Relaxed crystal structures

SbAs3S4F6 (Pbcm), relaxed in r2SCAN+rVV10:
{"group": "Pbcm", "cell": {"a": 5.876, "b": 20.17, "c": 9.488}, "sites": [["Sb", "4d", 0.0164, 0.1582, 0.25], ["As", "4d", 0.4359, 0.9897, 0.25], ["As", "8e", 0.4874, 0.6745, 0.618], ["S", "4d", 0.1889, 0.3618, 0.25], ["S", "4d", 0.1876, 0.4618, 0.25], ["S", "8e", 0.344, 0.5772, 0.5693], ["F", "4d", 0.2412, 0.6016, 0.25], ["F", "4d", 0.2735, 0.2163, 0.25], ["F", "8e", 0.1237, 0.7111, 0.1102], ["F", "8e", 0.1554, 0.1062, 0.1083]]}

InSbF6 (R-3), relaxed in r2SCAN+rVV10:
{"group": "R-3", "cell": {"a": 5.234, "c": 15.375}, "sites": [["In", "3a", 0, 0, 0], ["Sb", "3b", 0, 0, 0.5], ["F", "18f", 0.0071, 0.3228, 0.0807]]}

NaSb2F9 (P3c1), relaxed in r2SCAN+rVV10:
{"group": "P3c1", "cell": {"a": 5.204, "c": 15.914}, "sites": [["Na", "2a", 0, 0, 0], ["Sb", "2b", "1/3", "2/3", 0.1487], ["Sb", "2c", "2/3", "1/3", 0.3426], ["F", "6d", 0.0274, 0.3788, 0.0802], ["F", "6d", 0.645, 0.938, 0.2194], ["F", "6d", 0.6787, 0.645, 0.4117]]}

KSbF5 (P1), relaxed in r2SCAN+rVV10:
{"group": "P1", "cell": {"a": 6.386, "b": 6.37, "c": 6.686, "alpha": 66.12, "beta": 68.87, "gamma": 70.86}, "sites": [["K", "1a", 0.25, 0.25, 0.25], ["K", "1a", 0.7165, 0.7337, 0.8027], ["Sb", "1a", -0.0083, -0.0156, 0.0185], ["Sb", "1a", 0.4799, 0.5211, 0.5094], ["F", "1a", 0.9012, -0.0383, 0.3297], ["F", "1a", 0.2963, 0.8933, 0.0464], ["F", "1a", 0.0067, 0.3025, 0.9243], ["F", "1a", 0.0802, 0.9925, 0.7124], ["F", "1a", 0.6788, 0.0532, 1.0226], ["F", "1a", 0.9839, 0.6658, 0.0983], ["F", "1a", 0.4223, 0.5012, 0.8352], ["F", "1a", 0.5979, 0.438, 0.2201], ["F", "1a", 0.7954, 0.4403, 0.5218], ["F", "1a", 0.4479, 0.1986, 0.6325]]}

KSbF5 (P1), relaxed in r2SCAN+rVV10:
{"group": "P1", "cell": {"a": 6.719, "b": 7.376, "c": 10.559, "alpha": 74.52, "beta": 82.72, "gamma": 63.06}, "sites": [["K", "1a", 0, 0, 0], ["K", "1a", 0.151, 0.4497, 0.7795], ["K", "1a", 0.3413, 0.0545, 0.5138], ["K", "1a", 0.8213, 0.4211, 0.2543], ["Sb", "1a", 0.0833, 0.7299, 0.391], ["Sb", "1a", 0.4149, 0.2405, 0.0957], ["Sb", "1a", 0.5747, 0.7298, 0.8901], ["Sb", "1a", 0.7191, 0.3325, 0.6439], ["F", "1a", 0.0197, 0.7187, 0.2236], ["F", "1a", 0.0412, 0.2002, 0.7048], ["F", "1a", 0.0496, 0.4796, 0.465], ["F", "1a", 0.1054, 0.2638, 0.0648], ["F", "1a", 0.114, 0.9789, 0.319], ["F", "1a", 0.1564, 0.731, 0.5595], ["F", "1a", 0.2878, 0.28, 0.2663], ["F", "1a", 0.332, 0.7157, 0.8234], ["F", "1a", 0.3859, 0.0121, 0.8909], ["F", "1a", 0.3929, 0.5761, 0.3613], ["F", "1a", 0.4613, 0.2801, 0.6124], ["F", "1a", 0.4728, 0.6458, 0.0611], ["F", "1a", 0.5171, 0.9433, 0.1495], ["F", "1a", 0.6751, 0.7977, 0.7164], ["F", "1a", 0.7047, 0.1784, 0.1748], ["F", "1a", 0.7157, 0.1306, 0.8063], ["F", "1a", 0.7519, 0.4431, 0.8873], ["F", "1a", 0.7754, 0.873, 0.4261], ["F", "1a", 0.8259, 0.7235, 0.9579], ["F", "1a", 0.8638, 0.178, 0.51]]}

K2SbAsF10 (P1), relaxed in r2SCAN+rVV10:
{"group": "P1", "cell": {"a": 6.591, "b": 7.303, "c": 10.426, "alpha": 75.66, "beta": 83.75, "gamma": 64.02}, "sites": [["K", "1a", 0, 0, 0], ["K", "1a", 0.1546, 0.4481, 0.787], ["K", "1a", 0.3489, 0.0534, 0.516], ["K", "1a", 0.8235, 0.4172, 0.2566], ["Sb", "1a", 0.084, 0.7283, 0.3921], ["As", "1a", 0.4167, 0.2312, 0.1042], ["Sb", "1a", 0.5721, 0.7172, 0.8926], ["As", "1a", 0.7376, 0.2991, 0.6514], ["F", "1a", 0.0178, 0.7198, 0.2212], ["F", "1a", 0.0455, 0.2059, 0.7], ["F", "1a", 0.0542, 0.4741, 0.4587], ["F", "1a", 0.1189, 0.264, 0.0658], ["F", "1a", 0.1085, 0.9831, 0.3244], ["F", "1a", 0.1545, 0.7314, 0.5633], ["F", "1a", 0.3013, 0.2809, 0.2587], ["F", "1a", 0.3151, 0.7111, 0.8296], ["F", "1a", 0.398, 0.0038, 0.8886], ["F", "1a", 0.3966, 0.5836, 0.3609], ["F", "1a", 0.4677, 0.2882, 0.6165], ["F", "1a", 0.4694, 0.6467, 0.0663], ["F", "1a", 0.4983, 0.9628, 0.1514], ["F", "1a", 0.6728, 0.7719, 0.7166], ["F", "1a", 0.6957, 0.1771, 0.1722], ["F", "1a", 0.7586, 0.0873, 0.7838], ["F", "1a", 0.7391, 0.4276, 0.895], ["F", "1a", 0.7721, 0.8665, 0.4257], ["F", "1a", 0.8307, 0.7124, 0.9596], ["F", "1a", 0.8549, 0.1708, 0.521]]}

KNaSbAsF10 (P1), relaxed in r2SCAN+rVV10:
{"group": "P1", "cell": {"a": 6.353, "b": 7.385, "c": 10.214, "alpha": 80.22, "beta": 84.65, "gamma": 64.22}, "sites": [["K", "1a", 0, 0, 0], ["Na", "1a", 0.1471, 0.497, 0.7249], ["K", "1a", 0.3754, 0.0217, 0.5288], ["Na", "1a", 0.9075, 0.3165, 0.2812], ["Sb", "1a", 0.1017, 0.7104, 0.3744], ["As", "1a", 0.4044, 0.2751, 0.1107], ["Sb", "1a", 0.5938, 0.6954, 0.881], ["As", "1a", 0.7458, 0.3032, 0.6462], ["F", "1a", 0.0451, 0.6816, 0.2018], ["F", "1a", 0.056, 0.2487, 0.6878], ["F", "1a", 0.0376, 0.4835, 0.444], ["F", "1a", 0.1176, 0.2638, 0.0828], ["F", "1a", 0.1488, 0.9461, 0.3078], ["F", "1a", 0.1616, 0.7339, 0.5491], ["F", "1a", 0.3248, 0.2342, 0.2804], ["F", "1a", 0.3382, 0.6673, 0.8146], ["F", "1a", 0.413, -0.0223, 0.8483], ["F", "1a", 0.4254, 0.5507, 0.3525], ["F", "1a", 0.4618, 0.2904, 0.613], ["F", "1a", 0.4647, 0.6863, 0.0539], ["F", "1a", 0.5441, 1.0198, 0.0872], ["F", "1a", 0.7229, 0.7065, 0.7043], ["F", "1a", 0.6994, 0.2221, 0.1763], ["F", "1a", 0.8009, 0.0775, 0.7555], ["F", "1a", 0.7518, 0.4077, 0.9002], ["F", "1a", 0.7802, 0.8736, 0.4004], ["F", "1a", 0.8658, 0.7035, 0.935], ["F", "1a", 0.8701, 0.1816, 0.5039]]}

KNaSbAsF10 (P-1), relaxed in r2SCAN+rVV10:
{"group": "P-1", "cell": {"a": 6.635, "b": 6.969, "c": 9.556, "alpha": 78.94, "beta": 97.8, "gamma": 91.32}, "sites": [["K", "2i", 0.7384, 0.1656, 0.3012], ["Na", "2i", 0.2925, 0.7023, 0.2032], ["Sb", "2i", 0.2434, 0.251, -0.0075], ["As", "2i", 0.2603, 0.3711, 0.5313], ["F", "2i", 0.5248, 0.204, 0.9928], ["F", "2i", 0.9637, 0.2958, -0.0043], ["F", "2i", 0.319, 0.4091, 0.1305], ["F", "2i", 0.1672, 0.0927, 0.8545], ["F", "2i", 0.2398, 0.0346, 0.1457], ["F", "2i", 0.2579, 0.4697, 0.8429], ["F", "2i", 0.4464, 0.1802, 0.6548], ["F", "2i", 0.1087, 0.5353, 0.3679], ["F", "2i", 0.4405, 0.3676, 0.409], ["F", "2i", 0.1192, 0.1708, 0.4814]]}

KNaSbAsF10 (P1), relaxed in r2SCAN+rVV10:
{"group": "P1", "cell": {"a": 5.779, "b": 7.881, "c": 9.693, "alpha": 93.88, "beta": 94.53, "gamma": 87.48}, "sites": [["K", "1a", 0.75, 0.25, 0.26], ["K", "1a", 0.2341, 0.6502, 0.6842], ["Na", "1a", 0.2293, 0.5315, 0.2345], ["Na", "1a", 0.7534, 0.298, 0.7873], ["Sb", "1a", 0.2901, 0.0874, -0.0057], ["Sb", "1a", 0.2581, 0.1423, 0.508], ["As", "1a", 0.7285, 0.7346, 0.3905], ["As", "1a", 0.745, 0.6275, -0.0071], ["F", "1a", 0.5625, 0.108, 0.8999], ["F", "1a", 0.8327, 0.417, 0.0383], ["F", "1a", 0.3451, 0.3041, 0.0885], ["F", "1a", 0.2466, -0.1289, 0.9047], ["F", "1a", 0.4751, -0.007, 0.1424], ["F", "1a", 0.1126, 0.195, 0.8494], ["F", "1a", 0.5472, 0.0674, 0.4418], ["F", "1a", 0.9735, 0.2392, 0.5688], ["F", "1a", 0.4199, 0.306, 0.6271], ["F", "1a", 0.0923, -0.0084, 0.3814], ["F", "1a", 0.2932, -0.021, 0.6406], ["F", "1a", 0.2374, 0.2993, 0.365], ["F", "1a", 0.8404, 0.7947, 0.5668], ["F", "1a", 0.5962, 0.5799, 0.2295], ["F", "1a", 0.9376, 0.5599, 0.401], ["F", "1a", 0.4971, 0.6428, 0.4671], ["F", "1a", 1.0181, 1.0757, 0.0883], ["F", "1a", 0.5181, 0.507, 0.8667], ["F", "1a", 0.9209, 0.5946, 0.8486], ["F", "1a", 1.0106, 0.6931, 1.1064]]}

KNaSb2F10 (P1), relaxed in r2SCAN+rVV10:
{"group": "P1", "cell": {"a": 5.638, "b": 8.135, "c": 9.676, "alpha": 92.35, "beta": 93.56, "gamma": 89.89}, "sites": [["K", "1a", 0.75, 0.25, 0.26], ["K", "1a", 0.2651, 0.6586, 0.6764], ["Na", "1a", 0.2123, 0.5165, 0.2197], ["Na", "1a", 0.7691, 0.3171, 0.8073], ["Sb", "1a", 0.2848, 0.0814, 1.0015], ["Sb", "1a", 0.2646, 0.1589, 0.5226], ["Sb", "1a", 0.7261, 0.7514, 0.3657], ["Sb", "1a", 0.7601, 0.6585, 0.9874], ["F", "1a", 0.566, 0.109, 0.9066], ["F", "1a", 0.8726, 0.4422, 0.0572], ["F", "1a", 0.3498, 0.2878, 0.0976], ["F", "1a", 0.2321, 0.8725, 0.9134], ["F", "1a", 0.4688, 0.9876, 0.149], ["F", "1a", 0.1111, 0.1883, 0.8581], ["F", "1a", 0.5506, 0.0736, 0.4542], ["F", "1a", 0.9836, 0.2576, 0.5846], ["F", "1a", 0.4472, 0.3068, 0.6423], ["F", "1a", 0.0774, 1.0258, 0.3937], ["F", "1a", 0.274, 0.9907, 0.6498], ["F", "1a", 0.2716, 0.3153, 0.3808], ["F", "1a", 0.8223, 0.757, 0.5662], ["F", "1a", 0.5599, 0.6197, 0.1727], ["F", "1a", 0.8867, 0.5374, 0.37], ["F", "1a", 0.4263, 0.6575, 0.4218], ["F", "1a", 0.0027, 0.0683, 0.0955], ["F", "1a", 0.51, 0.5091, 0.8872], ["F", "1a", 0.9572, 0.5667, 0.8332], ["F", "1a", 0.0124, 0.7267, 0.1511]]}

KNaSbAsF10 (P1), relaxed in r2SCAN+rVV10:
{"group": "P1", "cell": {"a": 5.602, "b": 7.992, "c": 9.502, "alpha": 93.43, "beta": 95.15, "gamma": 90.06}, "sites": [["K", "1a", 0.75, 0.25, 0.26], ["K", "1a", 0.246, 0.6707, 0.6726], ["Na", "1a", 0.1994, 0.5207, 0.2206], ["Na", "1a", 0.7579, 0.3118, 0.8112], ["As", "1a", 0.2759, 0.0928, 0.0015], ["As", "1a", 0.2622, 0.1666, 0.5164], ["Sb", "1a", 0.7112, 0.7643, 0.3683], ["Sb", "1a", 0.7474, 0.6678, 0.9848], ["F", "1a", 0.5383, 0.1145, 0.918], ["F", "1a", 0.86, 0.448, 0.0568], ["F", "1a", 0.3391, 0.2874, 0.0938], ["F", "1a", 0.2202, 0.8989, 0.9136], ["F", "1a", 0.4421, 0.9996, 0.1393], ["F", "1a", 0.1168, 0.1929, 0.8666], ["F", "1a", 0.5271, 0.09, 0.4533], ["F", "1a", 0.0007, 0.2516, 0.5746], ["F", "1a", 0.4316, 0.3072, 0.6317], ["F", "1a", 0.0934, 0.0333, 0.3947], ["F", "1a", 0.2768, 0.0155, 0.6381], ["F", "1a", 0.255, 0.3144, 0.3857], ["F", "1a", 0.8055, 0.7768, 0.5747], ["F", "1a", 0.5443, 0.6282, 0.1695], ["F", "1a", 0.8771, 0.5489, 0.3763], ["F", "1a", 0.4131, 0.6636, 0.4208], ["F", "1a", 0.0165, 0.0784, 0.0865], ["F", "1a", 0.4953, 0.5131, 0.8798], ["F", "1a", 0.9471, 0.5708, 0.8321], ["F", "1a", -0.0017, 0.7384, 0.1586]]}

K2SbAsF10 (P1), relaxed in r2SCAN+rVV10:
{"group": "P1", "cell": {"a": 4.735, "b": 9.079, "c": 5.191, "alpha": 86.84, "beta": 99.28, "gamma": 104.21}, "sites": [["K", "1a", 0, 0, 0], ["K", "1a", 0.8889, 0.4534, 0.0848], ["Sb", "1a", 0.4738, 0.7337, 0.5378], ["As", "1a", 0.4424, 0.1989, 0.5359], ["F", "1a", 0.1293, 0.2203, 0.6584], ["F", "1a", 0.1442, 0.7749, 0.3127], ["F", "1a", 0.2358, 0.5549, 0.6623], ["F", "1a", 0.2629, 0.2783, 0.2218], ["F", "1a", 0.4051, 0.8515, 0.8026], ["F", "1a", 0.5369, 0.6259, 0.2592], ["F", "1a", 0.5942, 0.1676, 0.8947], ["F", "1a", 0.6597, 0.3847, 0.58], ["F", "1a", 0.7195, 0.9164, 0.4219], ["F", "1a", 0.8068, 0.7005, 0.7668]]}

K2SbAsF10 (P-1), relaxed in r2SCAN+rVV10:
{"group": "P-1", "cell": {"a": 6.362, "b": 7.159, "c": 9.632, "alpha": 90.02, "beta": 98.56, "gamma": 93.75}, "sites": [["K", "2i", 0.7433, 0.2299, 0.2516], ["K", "2i", 0.2405, 0.7492, 0.2566], ["Sb", "2i", 0.2505, 0.2537, 0.9987], ["As", "2i", 0.2387, 0.2654, 0.514], ["F", "2i", 0.5251, 0.1979, 0.9643], ["F", "2i", 0.9737, 0.3048, 1.031], ["F", "2i", 0.3732, 0.4546, 0.1171], ["F", "2i", 0.1237, 0.0536, 0.8796], ["F", "2i", 0.2939, 0.0977, 0.1569], ["F", "2i", 0.2111, 0.407, 0.8375], ["F", "2i", 0.3846, 0.0908, 0.6343], ["F", "2i", 0.1195, 0.4127, 0.3597], ["F", "2i", 0.4843, 0.3063, 0.45], ["F", "2i", 0.1366, 0.0711, 0.4065]]}
